Relaxed structures from a DFT study of Mo(C6H6) adsorbed on Mo(321)

They can include metastable forms and reference structures, such as a clean host or a free molecule. Learned potentials proposed many of the starting structures, and made any amorphous part.

A slab (C6H6Mo67), relaxed in rev-vdW-DF2 with the first 30 atoms held:
79
Lattice="9.9571 0 0 -1.9914 11.1768 0 0 0 25" pbc="T T F"
Mo 0 0 6
Mo 7.966 1.863 6
Mo 5.974 3.726 6
Mo 3.983 5.588 6
Mo 1.991 7.451 6
Mo 0 9.314 6
Mo 2.987 0.532 6.841
Mo 0.996 2.395 6.841
Mo 8.961 4.258 6.841
Mo 6.97 6.121 6.841
Mo 4.978 7.983 6.841
Mo 2.987 9.846 6.841
Mo 5.974 1.065 7.683
Mo 3.983 2.927 7.683
Mo 1.991 4.79 7.683
Mo 0 6.653 7.683
Mo 7.966 8.516 7.683
Mo 5.974 10.379 7.683
Mo 8.961 1.597 8.525
Mo 6.97 3.46 8.525
Mo 4.978 5.322 8.525
Mo 2.987 7.185 8.525
Mo 0.996 9.048 8.525
Mo -0.996 10.911 8.525
Mo 3.983 0.266 9.366
Mo 1.991 2.129 9.366
Mo 0 3.992 9.366
Mo 7.966 5.854 9.366
Mo 5.974 7.717 9.366
Mo 3.983 9.58 9.366
Mo 6.982 0.793 10.219
Mo 4.997 2.659 10.217
Mo 3.008 4.519 10.22
Mo 1.019 6.379 10.221
Mo -0.974 8.236 10.212
Mo 6.988 10.1 10.199
Mo 0.037 1.312 11.057
Mo 8.005 3.173 11.061
Mo 6.012 5.033 11.072
Mo 4.025 6.896 11.079
Mo 2.029 8.76 11.079
Mo 0.043 10.614 11.072
Mo 3.027 1.835 11.913
Mo 1.038 3.7 11.907
Mo -0.956 5.562 11.906
Mo 7.004 7.422 11.913
Mo 4.998 9.303 11.886
Mo 3.03 11.16 11.898
Mo 7.979 0.54 12.745
Mo 7.958 9.855 12.697
Mo 5.991 2.408 12.777
Mo 4.005 4.255 12.774
Mo 2.015 6.113 12.781
Mo 0.035 7.962 12.804
Mo 0.964 1.061 13.527
Mo 8.939 2.938 13.482
Mo 6.934 4.79 13.498
Mo 4.979 6.683 13.499
Mo 2.986 8.535 13.492
Mo 0.978 10.374 13.546
Mo 3.956 1.576 14.226
Mo 1.975 3.42 14.222
Mo -0.032 5.272 14.232
Mo 5.997 9.1 14.236
Mo 3.961 10.901 14.212
Mo 8.011 7.134 14.271
Mo -1.228 9.61 15.098
H 0.156 7.428 16.898
C 8.111 8.305 16.915
C -0.42 8.354 16.921
C 7.353 9.523 16.948
C 0.247 9.606 16.938
H 1.335 9.646 16.909
H 9.449 0.524 17.007
H 1.994 0.595 16.98
H 7.59 7.34 16.96
H 6.257 9.485 16.997
C -0.51 10.809 16.99
C 8.029 10.772 17.006

A slab (C6H6Mo67), relaxed in rev-vdW-DF2 with the first 30 atoms held:
79
Lattice="9.9571 0 0 -1.9914 11.1768 0 0 0 25" pbc="T T F"
Mo 0 0 6
Mo 7.966 1.863 6
Mo 5.974 3.726 6
Mo 3.983 5.588 6
Mo 1.991 7.451 6
Mo 0 9.314 6
Mo 2.987 0.532 6.841
Mo 0.996 2.395 6.841
Mo 8.961 4.258 6.841
Mo 6.97 6.121 6.841
Mo 4.978 7.983 6.841
Mo 2.987 9.846 6.841
Mo 5.974 1.065 7.683
Mo 3.983 2.927 7.683
Mo 1.991 4.79 7.683
Mo 0 6.653 7.683
Mo 7.966 8.516 7.683
Mo 5.974 10.379 7.683
Mo 8.961 1.597 8.525
Mo 6.97 3.46 8.525
Mo 4.978 5.322 8.525
Mo 2.987 7.185 8.525
Mo 0.996 9.048 8.525
Mo -0.996 10.911 8.525
Mo 3.983 0.266 9.366
Mo 1.991 2.129 9.366
Mo 0 3.992 9.366
Mo 7.966 5.854 9.366
Mo 5.974 7.717 9.366
Mo 3.983 9.58 9.366
Mo 6.988 0.786 10.2
Mo 4.991 2.656 10.219
Mo 3.006 4.522 10.217
Mo 1.017 6.381 10.22
Mo -0.973 8.241 10.22
Mo 6.992 10.099 10.212
Mo 0.043 1.3 11.073
Mo 8.002 3.174 11.057
Mo 6.013 5.036 11.061
Mo 4.02 6.896 11.071
Mo 2.034 8.759 11.079
Mo 0.038 10.623 11.078
Mo 3.03 1.846 11.898
Mo 1.035 3.696 11.914
Mo -0.954 5.563 11.908
Mo 7.01 7.424 11.906
Mo 5.013 9.286 11.913
Mo 3.008 11.166 11.889
Mo 7.958 0.542 12.7
Mo 5.987 2.405 12.744
Mo 3.999 4.271 12.777
Mo 2.013 6.117 12.774
Mo 0.023 7.976 12.781
Mo 8.002 9.824 12.799
Mo 0.977 1.057 13.546
Mo 8.928 2.923 13.528
Mo 6.947 4.801 13.482
Mo 4.942 6.655 13.497
Mo 2.987 8.544 13.498
Mo 0.995 10.397 13.493
Mo 3.96 1.588 14.211
Mo 1.964 3.438 14.226
Mo -0.017 5.282 14.221
Mo 7.933 7.135 14.231
Mo 4.009 10.968 14.236
Mo 6.014 9.003 14.266
Mo 8.738 0.29 15.101
C 0.262 0.103 16.924
H 0.355 2.279 16.939
H -0.648 11.149 16.883
C 7.389 0.455 16.966
H 6.303 0.589 17.019
C 9.658 1.407 16.965
C 8.251 1.587 16.976
H 7.827 2.592 16.96
H 7.801 9.14 16.965
C 7.374 10.144 16.951
C 5.96 10.314 16.983
H 5.302 9.442 17.057

A slab (C6H6Mo67), relaxed in rev-vdW-DF2 with the first 30 atoms held:
79
Lattice="9.9571 0 0 -1.9914 11.1768 0 0 0 25" pbc="T T F"
Mo 0 0 6
Mo 7.966 1.863 6
Mo 5.974 3.726 6
Mo 3.983 5.588 6
Mo 1.991 7.451 6
Mo 0 9.314 6
Mo 2.987 0.532 6.841
Mo 0.996 2.395 6.841
Mo 8.961 4.258 6.841
Mo 6.97 6.121 6.841
Mo 4.978 7.983 6.841
Mo 2.987 9.846 6.841
Mo 5.974 1.065 7.683
Mo 3.983 2.927 7.683
Mo 1.991 4.79 7.683
Mo 0 6.653 7.683
Mo 7.966 8.516 7.683
Mo 5.974 10.379 7.683
Mo 8.961 1.597 8.525
Mo 6.97 3.46 8.525
Mo 4.978 5.322 8.525
Mo 2.987 7.185 8.525
Mo 0.996 9.048 8.525
Mo -0.996 10.911 8.525
Mo 3.983 0.266 9.366
Mo 1.991 2.129 9.366
Mo 0 3.992 9.366
Mo 7.966 5.854 9.366
Mo 5.974 7.717 9.366
Mo 3.983 9.58 9.366
Mo 6.993 0.79 10.22
Mo 5 2.648 10.212
Mo 3.005 4.512 10.199
Mo 1.008 6.381 10.219
Mo -0.977 8.247 10.217
Mo 6.991 10.107 10.22
Mo 0.042 1.308 11.08
Mo 8.003 3.172 11.078
Mo 6.017 5.026 11.073
Mo 4.019 6.9 11.057
Mo 2.03 8.762 11.061
Mo 0.037 10.622 11.072
Mo 3.021 1.835 11.913
Mo 1.016 3.715 11.889
Mo -0.953 5.572 11.898
Mo 7.009 7.422 11.914
Mo 5.02 9.289 11.908
Mo 3.027 11.15 11.906
Mo 3.975 4.268 12.699
Mo 2.004 6.13 12.744
Mo 7.989 0.525 12.781
Mo 6.01 2.373 12.8
Mo 0.016 7.997 12.777
Mo 7.987 9.843 12.774
Mo 0.995 1.093 13.498
Mo 8.96 2.946 13.493
Mo 6.95 4.783 13.546
Mo 4.945 6.649 13.528
Mo 2.963 8.527 13.483
Mo 0.959 10.38 13.497
Mo 2.017 3.517 14.236
Mo -0.024 5.314 14.211
Mo 7.937 7.164 14.226
Mo 5.957 9.007 14.221
Mo 3.95 10.861 14.231
Mo 4.023 1.551 14.267
Mo 4.751 4.017 15.1
C 5.397 2.703 16.95
H 7.313 3.744 16.891
C 6.229 3.854 16.928
H 6.281 6.031 16.944
H 5.843 1.707 16.961
H 3.337 1.963 17.045
C 3.98 2.847 16.974
C 3.393 4.154 16.96
H 2.304 4.268 17.01
C 5.643 5.147 16.969
C 4.233 5.302 16.977
H 3.791 6.299 16.961

A slab (C6H6Mo67), relaxed in rev-vdW-DF2 with the first 30 atoms held:
79
Lattice="9.9571 0 0 -1.9914 11.1768 0 0 0 25" pbc="T T F"
Mo 0 0 6
Mo 7.966 1.863 6
Mo 5.974 3.726 6
Mo 3.983 5.588 6
Mo 1.991 7.451 6
Mo 0 9.314 6
Mo 2.987 0.532 6.841
Mo 0.996 2.395 6.841
Mo 8.961 4.258 6.841
Mo 6.97 6.121 6.841
Mo 4.978 7.983 6.841
Mo 2.987 9.846 6.841
Mo 5.974 1.065 7.683
Mo 3.983 2.927 7.683
Mo 1.991 4.79 7.683
Mo 0 6.653 7.683
Mo 7.966 8.516 7.683
Mo 5.974 10.379 7.683
Mo 8.961 1.597 8.525
Mo 6.97 3.46 8.525
Mo 4.978 5.322 8.525
Mo 2.987 7.185 8.525
Mo 0.996 9.048 8.525
Mo -0.996 10.911 8.525
Mo 3.983 0.266 9.366
Mo 1.991 2.129 9.366
Mo 0 3.992 9.366
Mo 7.966 5.854 9.366
Mo 5.974 7.717 9.366
Mo 3.983 9.58 9.366
Mo 6.976 0.795 10.177
Mo 4.989 2.66 10.238
Mo 3.001 4.523 10.22
Mo 1.018 6.385 10.211
Mo -0.975 8.24 10.21
Mo 6.992 10.111 10.212
Mo 7.993 3.178 11.042
Mo 6.007 5.038 11.033
Mo 0.029 1.325 11.069
Mo 4.029 6.895 11.078
Mo 2.033 8.754 11.072
Mo 0.036 10.624 11.071
Mo 3.029 1.841 11.899
Mo 1.046 3.705 11.927
Mo -0.978 5.575 11.875
Mo 6.993 7.437 11.893
Mo 5.03 9.311 11.897
Mo 3.02 11.15 11.889
Mo 7.972 0.564 12.726
Mo 5.969 2.389 12.725
Mo 4.015 4.269 12.789
Mo 2.031 6.107 12.781
Mo 0.02 7.95 12.767
Mo 8.011 9.782 12.799
Mo 0.979 1.013 13.536
Mo 7.034 4.82 13.522
Mo 4.973 6.694 13.468
Mo 2.981 8.547 13.517
Mo 1.003 10.359 13.496
Mo 8.907 2.964 13.668
Mo 3.96 1.548 14.2
Mo 1.998 3.396 14.252
Mo 0.082 5.366 14.27
Mo 7.912 7.139 14.328
Mo 6.012 9.085 14.269
Mo 3.976 10.882 14.25
Mo 8.917 0.422 14.934
C 7.465 3.674 15.591
C 8.69 2.886 15.841
H 6.532 3.127 15.762
C 7.397 5.127 15.857
C -0.039 3.678 16.062
C 8.644 5.827 16.227
H 6.474 5.457 16.344
H 0.841 3.108 16.421
C -0.109 5.061 16.449
H 8.559 1.986 16.506
H 8.56 6.762 16.802
H 0.738 5.515 16.969
